Relaxed structures: C2/c Ta2O5(100) on R-3 CaSnO3(0001)

2 cells of Ta2O5(100) on 2 of CaSnO3(0001), with [001] along [1-210]; the film is strained by −0.1% and −1.5% in the plane and +0.6% along its normal. The learned potential PET-MAD placed the film on the substrate, for up to three pairs of terminations. DFT then relaxed up to 6 Å on each side of the interface, with the rest of the substrate held and the rest of the film rigid, and the same atoms of each slab alone.

The strained slab of C2/c Ta2O5(100) alone (60 O and 24 Ta atoms), relaxed in r2SCAN+rVV10:
84
Lattice="5.5036 0 0 0 9.5325 0 0 0 30.72" pbc="T T F"
O 1.208 0.262 6.511
O 3.958 4.67 6.511
O 1.208 5.03 6.511
O 3.959 9.436 6.511
Ta 5.183 1.132 7.342
Ta 2.43 3.8 7.345
Ta 5.183 5.898 7.342
Ta 2.431 8.566 7.345
O 3.639 2.296 7.411
O 0.887 2.637 7.41
O 3.639 7.062 7.41
O 0.887 7.403 7.41
O 5.298 0.525 9.128
O 2.546 4.405 9.132
O 5.298 5.292 9.128
O 2.546 9.171 9.132
O 1.672 2.178 10.47
O 4.422 2.75 10.465
O 1.672 6.944 10.47
O 4.422 7.516 10.465
Ta 0.125 1.25 10.857
Ta 2.879 3.682 10.861
Ta 0.125 6.017 10.857
Ta 2.879 8.448 10.861
O 3.854 0.428 11.695
O 1.099 4.5 11.693
O 3.854 5.194 11.695
O 1.099 9.266 11.693
O 0.039 2.116 12.789
O 2.797 2.812 12.794
O 0.039 6.882 12.789
O 2.797 7.578 12.794
Ta 3.767 1.306 13.627
Ta 1.004 3.642 13.619
Ta 3.767 6.072 13.627
Ta 1.004 8.408 13.619
O 2.221 0.368 14.011
O 4.967 4.555 14.017
O 2.221 5.135 14.011
O 4.967 9.321 14.017
O 4.135 2.002 15.364
O 1.344 2.924 15.361
O 4.135 6.768 15.364
O 1.344 7.69 15.361
O 0.521 0.371 16.705
O 3.269 4.553 16.713
O 0.521 5.137 16.705
O 3.269 9.319 16.713
Ta 4.484 1.281 17.102
Ta 1.721 3.619 17.096
Ta 4.484 6.047 17.102
Ta 1.721 8.386 17.096
O 2.687 2.11 17.93
O 5.447 2.807 17.933
O 2.687 6.876 17.93
O 5.447 7.573 17.933
O 4.38 0.429 19.031
O 1.622 4.499 19.026
O 4.38 5.195 19.031
O 1.622 9.265 19.026
Ta 2.59 1.249 19.859
Ta 5.345 3.674 19.863
Ta 2.59 6.015 19.859
Ta 5.345 8.44 19.863
O 1.052 2.174 20.264
O 3.803 2.75 20.256
O 1.052 6.94 20.264
O 3.803 7.516 20.256
O 2.939 0.532 21.588
O 0.186 4.391 21.592
O 2.939 5.298 21.588
O 0.186 9.157 21.592
O 4.604 2.29 23.345
O 1.852 2.629 23.345
O 4.604 7.056 23.345
O 1.852 7.395 23.345
Ta 3.048 1.129 23.379
Ta 0.296 3.792 23.382
Ta 3.048 5.896 23.379
Ta 0.296 8.558 23.382
O 1.542 0.242 24.218
O 4.292 4.675 24.217
O 1.542 5.008 24.218
O 4.292 9.442 24.217
